Relaxed structures from a DFT study of the aqueous cleavage of the Ge-O bond of GeCl3-OGeH3 (a cluster model of GeO2) by F⁻; 3 further explicit waters

They can include metastable forms and fragments. Learned potentials proposed many of the starting structures.

The reactants' complex (3 Cl, 1 F, 2 Ge, 9 H and 4 O atoms, charge -1, singlet), relaxed in B3LYP-D4 in a continuum of water:
19
pbc="F F F"
Cl 0.038 -3.939 -0.426
Ge 0.584 -1.949 -1.047
Cl 2.267 -1.301 0.117
Cl 1.174 -2.028 -3.119
O -0.723 -0.82 -0.798
Ge -2.473 -0.81 -1.437
F 0.624 2.359 1.571
O 0.304 1.944 -0.993
O 3.056 1.796 2.231
O -0.792 0.193 1.977
H -2.355 -0.635 -2.955
H -3.074 -2.156 -1.02
H -3.054 0.399 -0.704
H -0.055 1.039 -1.007
H 0.439 2.131 -0.025
H 3.013 0.956 2.712
H 2.108 1.999 1.984
H -0.822 -0.201 1.087
H -0.259 1.023 1.852

The products' complex (3 Cl, 1 F, 2 Ge, 9 H and 4 O atoms, charge -1, singlet), relaxed in B3LYP-D4 in a continuum of water:
19
pbc="F F F"
Cl 1.521 1.95 -2.155
Ge 2.374 0.151 -0.954
Cl 1.893 -1.258 -2.593
Cl 4.413 1.016 -0.972
O -1.432 1.044 0.066
Ge -2.111 0.763 -1.603
F 3.019 -1.275 0.032
O 0.726 -1.248 2.345
O -1.954 -0.799 1.982
O 1.216 0.54 0.355
H -1.33 -0.386 -2.257
H -3.579 0.397 -1.336
H -1.988 2.071 -2.402
H -1.848 -0.135 1.249
H 1.191 -0.154 1.068
H -2.385 -1.563 1.568
H -0.447 0.938 0.089
H -0.257 -1.135 2.297
H 0.977 -0.916 3.221

An intermediate (3 Cl, 1 F, 2 Ge, 9 H and 4 O atoms, charge -1, singlet), relaxed in B3LYP-D4 in a continuum of water:
19
pbc="F F F"
Cl -1.2 -1.699 -2.08
Ge 0.729 -1.407 -0.853
Cl 2.66 -1.22 0.582
Cl 1.969 -2.428 -2.371
O 0.581 0.367 -0.959
Ge 1.881 1.662 -1.001
F -0.951 2.928 1.937
O -0.051 -2.34 0.492
O -2.298 -1.105 1.545
O -1.659 1.252 0.335
H 1.168 2.797 -1.751
H 3.08 1.104 -1.777
H 2.219 2.047 0.444
H -1.965 0.428 0.796
H 0.585 -2.42 1.224
H -1.544 -1.62 1.171
H -0.871 0.959 -0.187
H -3.092 -1.523 1.179
H -1.241 2.216 1.274

An intermediate (3 Cl, 1 F, 2 Ge, 9 H and 4 O atoms, charge -1, singlet), relaxed in B3LYP-D4 in a continuum of water:
19
pbc="F F F"
Cl -3.25 -1.93 -1.07
Ge -1.253 -0.787 -0.819
Cl -2.292 1.014 0.188
Cl -0.044 -2.522 -1.847
O 0.453 0.25 -0.785
Ge 1.103 1.314 -2.164
F -1.465 -0.009 -2.473
O 1.308 1.201 1.502
O -0.377 -0.157 3.134
O -0.863 -1.492 0.854
H 0.096 2.444 -2.392
H 2.431 1.813 -1.58
H 1.281 0.373 -3.353
H 0.757 0.574 0.125
H -0.614 -0.696 2.332
H 0.037 -0.781 3.748
H 0.78 0.747 2.209
H 2.227 0.929 1.652
H -0.314 -2.284 0.739

An intermediate (3 Cl, 1 F, 2 Ge, 9 H and 4 O atoms, charge -1, singlet), relaxed in B3LYP-D4 in a continuum of water:
19
pbc="F F F"
Cl -2.012 -0.688 2.911
Ge -0.335 -0.993 1.369
Cl 0.634 -2.757 2.552
Cl 1.111 0.5 2.395
O -0.899 0.321 0.22
Ge -2.108 0.057 -1.111
F -1.328 -2.255 0.465
O 1.139 -1.411 -0.036
O 2.279 0.62 -1.209
O 0.534 2.508 -0.337
H -2.263 1.466 -1.712
H -3.433 -0.441 -0.513
H -1.531 -0.924 -2.144
H 0.89 2.892 0.478
H 1.85 -1.966 0.327
H 2.209 0.547 -2.173
H -0.027 1.742 -0.034
H 1.581 -0.614 -0.487
H 1.71 1.396 -0.96

An intermediate (3 Cl, 1 F, 2 Ge, 9 H and 4 O atoms, charge -1, singlet), relaxed in B3LYP-D4 in a continuum of water:
19
pbc="F F F"
Cl 0.338 -0.38 3.799
Ge 1.03 -0.84 1.75
Cl 3.034 -1.735 1.482
Cl 1.883 1.306 1.484
O -0.043 -0.562 0.339
Ge -1.282 -1.778 -0.296
F 0.343 -2.549 1.949
O -0.614 2.342 -2.297
O -1.471 1.854 0.354
O 1.299 0.283 -1.98
H -0.53 -3.023 -0.777
H -1.899 -0.985 -1.457
H -2.293 -2.059 0.821
H 0.094 1.662 -2.292
H -0.986 2.273 -1.391
H -0.913 1.046 0.421
H -1.056 2.489 0.957
H 2.161 0.654 -1.743
H 0.903 0.003 -1.124

An intermediate (3 Cl, 1 F, 2 Ge, 9 H and 4 O atoms, charge -1, singlet), relaxed in B3LYP-D4 in a continuum of water:
19
pbc="F F F"
Cl 3.456 -0.283 -1.598
Ge 1.893 0.366 -0.014
Cl 2.738 2.398 0.116
Cl 2.58 -1.168 1.405
O 0.489 0.079 -1.059
Ge 0.341 0.108 -2.889
F -0.839 -0.632 2.474
O 0.633 0.92 1.436
O -1.171 -1.915 0.112
O -3.252 0.493 2.344
H -1.176 0.262 -3.067
H 0.861 -1.228 -3.432
H 1.126 1.319 -3.407
H -0.032 0.177 1.909
H -1.12 -1.565 1.029
H -0.622 -1.274 -0.384
H 0.061 1.652 1.147
H -2.359 0.073 2.39
H -3.606 0.218 1.486

A reactant or product on its own (3 Cl, 2 Ge, 3 H and 1 O atoms, singlet), relaxed in B3LYP-D4 in a continuum of water:
9
pbc="F F F"
Cl 2.172 -1.576 -2.072
Ge 1.094 -0.013 -1.06
Cl 0.075 1.172 -2.548
Cl 2.53 1.259 -0.071
O -0.002 -0.765 0.053
Ge -1.266 -0.111 1.235
H -1.821 -1.402 1.841
H -0.504 0.769 2.233
H -2.279 0.668 0.389

A reactant or product on its own (3 Cl, 1 F and 1 Ge atoms, singlet), relaxed in B3LYP-D4 in a continuum of water:
5
pbc="F F F"
F 1.109 -1.378 -0.136
Ge 0.016 -0.021 -0.002
Cl -0.046 0.924 -1.91
Cl 0.806 1.275 1.493
Cl -1.886 -0.801 0.555
